Relaxed structures from a DFT study of gaseous SnF(dmamp); name: (1-dimethylamino-2-methyl-2-propoxo)fluorotin

They can include metastable forms and fragments. An ion may have rearranged or come apart. Learned potentials proposed many of the starting structures.

The neutral form of SnF(dmamp) (6 C, 1 F, 14 H, 1 N, 1 O and 1 Sn atoms, singlet), relaxed in ωB97X-D3(BJ):
24
pbc="F F F"
Sn 0.597 -0.166 -2.454
F 0.358 -2.086 -1.997
O -1.009 0.523 -1.475
C -1.248 0.124 -0.141
C -1.773 1.338 0.639
C -2.307 -0.986 -0.123
C 0.059 -0.449 0.498
N 1.289 -0.015 -0.202
C 1.637 1.383 0.079
C 2.41 -0.912 0.11
H -2.672 1.725 0.138
H -2.04 1.063 1.672
H -1.033 2.151 0.678
H -3.251 -0.602 -0.539
H -2.497 -1.347 0.902
H -1.967 -1.83 -0.741
H 0.127 -0.18 1.568
H 0.04 -1.543 0.418
H 2.565 1.641 -0.453
H 0.834 2.04 -0.278
H 1.789 1.546 1.161
H 2.644 -0.9 1.189
H 3.302 -0.588 -0.448
H 2.147 -1.932 -0.201

The cation of SnF(dmamp) (6 C, 1 F, 14 H, 1 N, 1 O and 1 Sn atoms, charge +1, doublet), relaxed in ωB97X-D3(BJ):
24
pbc="F F F"
Sn 0.489 0.265 -2.206
F 1.453 -1.143 -3.051
O -1.215 -0.406 -1.527
C -1.343 -0.091 -0.126
C -1.707 1.386 0.028
C -2.459 -0.984 0.416
C -0.02 -0.49 0.575
N 1.207 0.029 -0.114
C 1.699 1.302 0.476
C 2.302 -0.984 -0.092
H -2.668 1.579 -0.469
H -1.796 1.673 1.086
H -0.962 2.05 -0.447
H -3.407 -0.736 -0.082
H -2.58 -0.828 1.499
H -2.234 -2.043 0.229
H -0.01 -0.154 1.623
H 0.043 -1.585 0.56
H 2.544 1.68 -0.116
H 0.9 2.051 0.493
H 2.039 1.119 1.507
H 2.572 -1.203 0.952
H 3.179 -0.585 -0.62
H 1.973 -1.903 -0.593

The anion of SnF(dmamp) (6 C, 1 F, 14 H, 1 N, 1 O and 1 Sn atoms, charge -1, doublet), relaxed in ωB97X-D3(BJ):
24
pbc="F F F"
Sn -1.964 0.754 2.753
F -0.212 -0.153 3.279
O -1.485 0.932 0.754
C -0.234 1.141 0.152
C -0.486 1.663 -1.27
C 0.582 2.178 0.945
C 0.606 -0.159 0.1
N 0.122 -1.196 -0.818
C -1.096 -1.838 -0.338
C 1.152 -2.188 -1.047
H -1.097 0.941 -1.831
H 0.459 1.817 -1.821
H -1.029 2.621 -1.216
H -0.021 3.091 1.075
H 0.827 1.785 1.944
H 1.52 2.443 0.426
H 0.688 -0.543 1.137
H 1.621 0.113 -0.24
H -1.873 -1.082 -0.171
H -0.936 -2.368 0.627
H -1.443 -2.571 -1.087
H 1.46 -2.717 -0.115
H 2.05 -1.715 -1.479
H 0.79 -2.948 -1.761
